Relaxed structures from a DFT study of interstitial F in amorphous In-Ga-Zn oxide (In:Ga:Zn = 2:1:1)

They can include metastable forms and reference structures, such as a clean host or a free molecule. Learned potentials proposed many of the starting structures, and made any amorphous part.

A periodic cell (FGa18In36O99Zn18, charge -1), relaxed in r2SCAN:
172
Lattice="13.0015 0 0 0 13.0015 0 0 0 13.0015" pbc="T T T"
O 0.585 0.214 0.032
O 3.335 1.788 0.014
Zn 7.24 2.904 0.105
O 12.096 6.317 0.085
In 2.826 3.711 0.196
O 0.771 4.154 0.29
Ga 2.28 12.243 0.4
In 9.573 12.649 0.443
O 6.661 1.05 0.528
O 7.733 6.293 0.512
In 1.129 6.374 0.581
O 3.819 10.826 0.63
O 11.247 11.364 0.564
In 3.753 8.734 0.704
O 9.56 8.706 0.688
O 5.685 4.031 0.846
Ga 7.784 8.14 0.758
Ga 9.163 5.212 0.929
O 3.201 5.613 0.951
O 5.353 7.5 1.036
Zn 4.794 1.338 1.101
O 11.406 3.529 1.335
O 1.858 8.231 1.258
Ga 10 2.405 1.54
O 1.102 11.172 1.546
O 8.485 3.589 1.643
O 3.244 0.05 1.823
O 12.08 8.641 1.752
In 12.512 12.621 1.806
Ga 0.744 9.431 2.014
O 10.601 0.718 2.117
O 8.896 11.482 2.063
In 10.405 9.94 2.151
O 2.431 3.315 2.355
In 0.216 3.545 2.363
O 10.035 5.936 2.369
O 7.283 8.827 2.435
Zn 6.952 0.797 2.558
O 1.034 5.713 2.7
In 4.163 11.387 2.703
O 0.386 1.272 2.823
Zn 2.389 1.418 2.805
Ga 2.921 5.111 2.792
Zn 7.246 10.711 2.755
O 5.448 2.064 2.851
In 6.206 4.047 2.901
Zn 11.315 7.253 2.921
O 6.047 12.124 2.932
In 5.572 7.675 3.145
O 4.154 9.257 3.05
O 4.699 5.658 3.418
O 11.486 11.345 3.45
O 8.388 1.287 3.736
O 7.472 5.483 3.716
Ga 9.282 5.187 3.862
O 10.077 8.632 3.867
O 0.833 9.344 3.883
In 9.611 12.516 3.868
O 10.159 3.63 4.277
O 3.039 1.369 4.637
O 0.041 3.302 4.574
O 8.139 11.088 4.632
O 3.283 11.476 4.602
Zn 5.002 1.722 4.739
O 2.515 4.81 4.687
In 1.046 6.54 4.687
O 11.958 6.49 4.668
Zn 8.343 9.12 4.674
Ga 12.682 10.57 4.723
In 12.622 1.066 4.808
In 2.808 9.489 4.883
O 2.883 7.431 5.018
O 6.601 7.988 5.019
O 0.599 12.142 4.989
Ga 9.333 2.158 5.116
O 5.868 3.564 5.064
O 10.653 0.823 5.205
Zn 11.675 4.496 5.306
In 4.427 5.101 5.541
O 9.426 6.093 5.529
Zn 7.433 6.308 5.537
Ga 2.349 12.789 5.533
In 1.944 3.03 5.62
Zn 6.812 11.991 5.752
In 10.696 7.9 5.886
O 5.45 0.313 5.953
O 11.815 9.721 6.097
F 8.199 0.357 6.296
O 1.114 1.247 6.267
O 8.832 8.753 6.582
O 8.853 2.878 6.739
O 3.714 3.395 6.672
Zn 6.95 3.416 6.657
O 4.094 9.298 6.717
O 1.02 6.428 6.782
O 1.587 9.601 6.766
In 6.033 8.695 6.914
O 4.749 6.429 7.08
O 11.483 4.51 7.233
O 7.347 5.325 7.211
In 2.809 7.464 7.212
O 6.789 10.643 7.279
O 2.874 12.539 7.396
In 9.457 5.195 7.575
In 4.974 0.716 7.895
O 10.744 6.995 7.918
In 12.898 10.164 7.932
In 9.009 10.303 7.921
In 3 10.531 8.098
O 12.645 12.335 8.118
O 6.524 2.267 8.159
In 1.225 0.76 8.332
In 8.408 1.1 8.28
O 0.461 2.726 8.342
In 12.782 5.973 8.322
O 9.462 12.23 8.376
Ga 3.647 3.616 8.473
O 2.363 4.905 8.754
O 10.951 9.938 8.815
O 3.423 1.778 8.861
In 6.098 6.02 8.865
O 6.12 8.097 8.895
In 11.535 3.185 8.954
O 10.478 1.421 9.085
Ga 11.107 12.641 9.064
O 6.458 12.763 9.051
O 12.897 7.914 9.214
Ga 6.334 10.941 9.154
O 5.188 4.207 9.314
O 2.964 7.745 9.265
O 9.639 4.128 9.401
Ga 11.06 8.184 9.364
O 1.4 10.404 9.46
O 4.554 10.516 9.512
O 7.868 10.002 9.717
Zn 1.212 3.58 9.931
O 7.959 6.274 9.859
Ga 6.417 2.895 10.021
O 12.573 4.765 10.081
Zn 4.647 8.421 10.147
O 8.028 1.722 10.318
O 1.273 1.269 10.417
Zn 8.053 8.095 10.45
In 3.064 5.848 10.48
In 1.406 8.659 10.623
Ga 8.71 4.906 10.794
O 10.073 7.903 10.842
O 5.374 1.687 10.946
O 11.686 12.601 10.875
In 3.31 1.403 11.004
Zn 9.843 1.851 11.042
O 5.001 6.474 10.986
O 2.797 3.759 11.093
In 6.844 0.278 11.436
O 11.755 2.435 11.352
O 7.161 4.023 11.412
Ga 12.86 0.941 11.514
O 5.954 11.392 11.526
O 1.692 6.838 11.621
O 3.541 9.172 11.612
Ga 4.192 10.939 11.59
O 3 12.339 11.65
Zn 7.714 10.446 11.735
O 12.762 9.316 11.846
Zn 12.139 11.046 11.843
O 8.574 12.099 11.782
O 7.178 8.701 12.123
O 9.835 4.841 12.247
In 11.936 4.375 12.264
In 11.232 8.085 12.595
In 5.749 5.818 12.815
O 9.359 1.685 12.918

A periodic cell (FGa18In36O99Zn18, charge -1), relaxed in HSE06:
172
Lattice="13.0015 0 0 0 13.0015 0 0 0 13.0015" pbc="T T T"
O 0.582 0.234 0.031
O 3.373 1.807 0
Zn 7.214 2.943 0.116
O 12.12 6.327 0.062
In 2.79 3.696 0.189
O 0.765 4.173 0.29
Ga 2.273 12.245 0.401
In 9.584 12.624 0.442
O 6.668 1.085 0.522
O 7.71 6.301 0.543
In 1.139 6.377 0.582
O 3.792 10.832 0.643
O 11.256 11.365 0.564
O 9.592 8.686 0.706
In 3.722 8.762 0.69
Ga 7.818 8.143 0.781
O 5.715 4.083 0.878
Ga 9.145 5.214 0.926
O 3.205 5.582 0.943
Zn 4.797 1.33 1.119
O 5.289 7.528 1.068
O 11.437 3.518 1.322
O 1.854 8.232 1.267
Ga 10.034 2.393 1.485
O 1.078 11.178 1.518
O 8.527 3.565 1.599
O 3.234 0.057 1.819
O 12.087 8.644 1.76
In 12.506 12.634 1.796
Ga 0.743 9.442 2.013
O 10.598 0.715 2.113
O 8.921 11.468 2.062
In 10.424 9.939 2.155
O 2.416 3.312 2.349
In 0.222 3.554 2.363
O 10.036 5.922 2.364
O 7.267 8.832 2.431
Zn 6.954 0.812 2.56
O 1.048 5.715 2.699
Zn 7.253 10.727 2.741
In 4.148 11.398 2.709
O 0.371 1.269 2.829
Zn 2.37 1.413 2.81
Ga 2.924 5.109 2.782
O 6.031 12.128 2.848
O 5.455 2.08 2.863
In 6.172 4.065 2.93
Zn 11.3 7.256 2.926
O 4.144 9.285 3.088
In 5.55 7.721 3.156
O 4.696 5.684 3.43
O 11.485 11.354 3.444
O 7.494 5.426 3.735
O 8.382 1.263 3.763
Ga 9.301 5.171 3.861
O 10.08 8.641 3.866
O 0.842 9.396 3.872
In 9.615 12.517 3.855
O 10.177 3.626 4.286
O 3.03 1.368 4.64
O 0.058 3.311 4.563
O 8.12 11.104 4.607
O 3.263 11.486 4.6
O 2.524 4.806 4.672
In 1.054 6.509 4.697
O 11.977 6.5 4.671
Zn 8.356 9.149 4.701
Ga 12.681 10.592 4.716
In 12.626 1.076 4.809
Zn 4.996 1.725 4.751
In 2.786 9.505 4.892
O 2.845 7.452 5.034
O 6.603 7.987 5.029
O 0.587 12.162 5.009
Ga 9.348 2.152 5.106
O 5.842 3.579 5.084
O 10.664 0.819 5.183
Zn 11.685 4.493 5.311
In 4.412 5.107 5.547
O 9.447 6.095 5.52
Zn 7.457 6.31 5.523
Ga 2.337 12.793 5.543
In 1.955 3.027 5.599
Zn 6.812 11.979 5.783
In 10.714 7.91 5.881
O 5.447 0.314 5.968
O 11.836 9.72 6.084
F 8.213 0.311 6.33
O 1.105 1.273 6.267
O 8.887 8.779 6.58
O 8.849 2.858 6.72
O 3.686 3.42 6.675
Zn 6.963 3.425 6.661
O 4.064 9.305 6.724
O 1.032 6.394 6.791
O 1.578 9.61 6.774
In 5.976 8.665 6.908
O 4.742 6.44 7.061
O 11.485 4.502 7.237
O 7.37 5.339 7.215
In 2.792 7.469 7.215
O 6.784 10.59 7.263
O 2.841 12.537 7.4
In 9.473 5.199 7.559
In 4.991 0.729 7.904
O 10.753 6.988 7.907
In 12.892 10.185 7.916
In 9.013 10.288 7.951
In 2.982 10.539 8.102
O 12.645 12.337 8.122
O 6.54 2.259 8.158
In 1.215 0.765 8.326
In 8.406 1.076 8.287
In 12.774 5.962 8.313
O 0.434 2.704 8.372
O 9.467 12.209 8.408
Ga 3.662 3.616 8.476
O 2.38 4.893 8.778
O 10.965 9.914 8.797
O 3.446 1.78 8.856
In 6.115 6.015 8.866
O 6.084 8.075 8.878
In 11.526 3.191 8.967
O 6.454 12.735 9.012
O 10.476 1.423 9.071
Ga 6.321 10.921 9.115
Ga 11.112 12.65 9.063
O 12.897 7.872 9.225
O 5.214 4.206 9.294
O 2.948 7.728 9.263
O 9.643 4.149 9.386
Ga 11.075 8.169 9.356
O 1.387 10.375 9.449
O 4.545 10.517 9.501
O 7.841 9.982 9.712
Zn 1.209 3.586 9.924
O 7.94 6.275 9.892
Ga 6.429 2.875 10.013
O 12.57 4.771 10.072
Zn 4.625 8.406 10.143
O 8.03 1.679 10.307
O 1.296 1.237 10.408
In 3.061 5.84 10.492
Zn 8.082 8.085 10.498
In 1.387 8.639 10.608
Ga 8.711 4.897 10.79
O 10.093 7.915 10.839
O 5.378 1.658 10.912
O 11.699 12.611 10.868
In 3.318 1.403 11
Zn 9.856 1.81 11.024
O 4.983 6.455 11.02
O 2.787 3.754 11.098
O 11.777 2.45 11.334
O 7.19 3.978 11.388
In 6.848 0.283 11.461
Ga 12.873 0.95 11.502
O 5.928 11.419 11.539
O 1.723 6.855 11.638
O 3.543 9.188 11.608
Ga 4.178 10.95 11.576
Zn 7.66 10.45 11.721
O 2.996 12.347 11.658
O 12.753 9.312 11.827
Zn 12.148 11.053 11.847
O 8.548 12.087 11.814
O 9.838 4.872 12.245
O 7.197 8.696 12.156
In 11.934 4.385 12.263
In 11.245 8.083 12.59
O 9.427 1.632 12.89
In 5.7 5.87 12.873

A periodic cell (Ga18In36O99Zn18), relaxed in r2SCAN:
171
Lattice="13.0015 0 0 0 13.0015 0 0 0 13.0015" pbc="T T T"
O 0.54 0.168 0.005
O 3.274 1.801 0.031
Zn 7.242 2.889 0.142
O 12.069 6.341 0.083
In 2.762 3.724 0.194
O 0.732 4.19 0.316
Ga 2.273 12.257 0.416
O 7.72 6.291 0.542
In 9.567 12.632 0.452
O 6.636 1.019 0.585
In 1.107 6.404 0.58
O 3.874 10.837 0.649
O 11.244 11.366 0.588
Ga 7.781 8.145 0.746
In 3.755 8.748 0.706
O 9.561 8.692 0.718
O 5.684 4.011 0.868
O 3.19 5.617 0.936
Ga 9.148 5.21 0.978
O 5.353 7.512 1.035
Zn 4.764 1.41 1.106
O 1.859 8.249 1.244
O 11.376 3.561 1.353
Ga 10.006 2.402 1.51
O 1.126 11.176 1.566
O 8.472 3.567 1.678
O 3.25 0.053 1.844
O 12.094 8.632 1.76
In 12.525 12.616 1.839
Ga 0.751 9.435 2.034
O 10.578 0.722 2.13
O 8.885 11.461 2.072
In 10.425 9.927 2.17
O 2.417 3.333 2.372
In 0.193 3.579 2.382
O 10.026 5.913 2.422
O 7.27 8.823 2.436
Zn 6.917 0.74 2.597
O 1.032 5.741 2.713
In 4.159 11.38 2.727
O 0.368 1.345 2.781
Zn 2.378 1.43 2.815
Ga 2.906 5.125 2.792
Zn 7.265 10.69 2.782
O 5.46 2.056 2.859
In 6.228 4.046 2.911
Zn 11.311 7.243 2.916
In 5.569 7.666 3.145
O 4.137 9.24 3.08
O 6.053 12.063 3.198
O 4.68 5.654 3.41
O 11.527 11.312 3.463
O 7.449 5.522 3.743
O 8.316 1.111 3.864
Ga 9.26 5.239 3.942
O 10.045 8.619 3.863
O 0.858 9.321 3.894
In 9.678 12.451 3.862
O 10.077 3.653 4.402
O 3.063 1.357 4.649
O 0 3.335 4.615
Zn 5.012 1.734 4.742
O 2.494 4.814 4.714
In 1.019 6.55 4.711
O 11.932 6.49 4.684
Zn 8.311 9.089 4.686
O 8.208 11.086 4.72
O 3.401 11.466 4.678
In 12.618 1.116 4.782
Ga 12.812 10.601 4.8
O 0.655 12.245 4.752
In 2.81 9.473 4.919
O 6.553 7.992 5.047
Ga 9.332 2.099 5.07
O 5.89 3.572 5.061
O 2.852 7.409 5.1
O 10.664 0.791 5.202
Zn 11.631 4.515 5.399
In 4.439 5.066 5.512
Zn 6.669 11.936 5.523
Ga 2.343 12.759 5.52
In 1.949 3.019 5.619
O 9.393 6.156 5.598
Zn 7.394 6.309 5.586
In 10.696 7.949 5.864
O 5.74 0.488 6.007
O 11.8 9.759 6.098
O 1.106 1.241 6.265
O 1.475 10.23 6.521
O 8.81 8.749 6.589
O 8.627 2.389 6.706
O 3.725 3.384 6.681
Zn 6.937 3.36 6.682
O 0.922 6.542 6.826
O 3.923 9.171 6.825
In 5.922 8.69 6.927
O 4.811 6.375 7.071
O 7.358 5.262 7.236
O 6.655 10.657 7.192
O 11.349 4.617 7.307
In 2.849 7.218 7.3
O 2.979 12.64 7.385
In 9.398 5.498 7.793
In 8.946 10.365 7.815
In 4.923 0.749 7.882
In 12.875 10.284 7.911
O 10.725 7.171 7.971
In 2.969 10.604 8.051
O 9.415 12.331 8.075
O 12.608 12.431 8.09
In 1.205 0.828 8.328
O 6.417 2.329 8.25
O 0.409 2.793 8.33
In 8.278 1.092 8.374
In 12.683 6.079 8.371
Ga 3.648 3.647 8.481
O 2.412 5.003 8.71
O 10.908 10.15 8.819
O 3.388 1.829 8.891
In 6.106 6.005 8.893
O 6.122 8.082 8.905
In 11.465 3.204 8.953
Ga 11.03 12.64 9.004
O 6.46 12.795 9.003
O 10.403 1.418 9.136
Ga 6.294 10.974 9.099
O 12.87 8.044 9.206
O 2.959 7.744 9.297
O 9.575 4.113 9.415
O 5.125 4.259 9.414
Ga 11.058 8.4 9.398
O 1.402 10.413 9.404
O 4.529 10.539 9.483
O 7.848 10.058 9.636
O 8.055 6.28 9.772
Zn 1.171 3.673 9.884
Ga 6.344 2.916 10.092
O 12.516 4.813 10.079
Zn 4.638 8.449 10.147
O 1.235 1.256 10.404
O 7.964 1.743 10.393
Zn 8.044 8.128 10.396
In 3.077 5.868 10.521
In 1.405 8.695 10.624
Ga 8.684 4.893 10.828
O 10.053 8.037 10.838
O 11.623 12.608 10.841
In 3.255 1.414 11.015
O 5.325 1.689 11.02
O 5.017 6.508 11.017
Zn 9.827 1.823 11.057
O 2.716 3.787 11.079
O 11.736 2.455 11.361
O 7.118 4.069 11.45
In 6.811 0.288 11.502
Ga 12.814 0.935 11.493
O 5.949 11.398 11.486
O 1.655 6.854 11.611
O 3.523 9.2 11.611
Ga 4.187 10.957 11.594
Zn 7.716 10.454 11.681
O 2.99 12.346 11.672
O 12.75 9.355 11.831
O 8.562 12.112 11.779
Zn 12.131 11.093 11.854
O 7.203 8.705 12.092
In 11.91 4.397 12.269
O 9.805 4.85 12.279
In 11.227 8.121 12.596
In 5.731 5.806 12.846
O 9.323 1.675 12.925
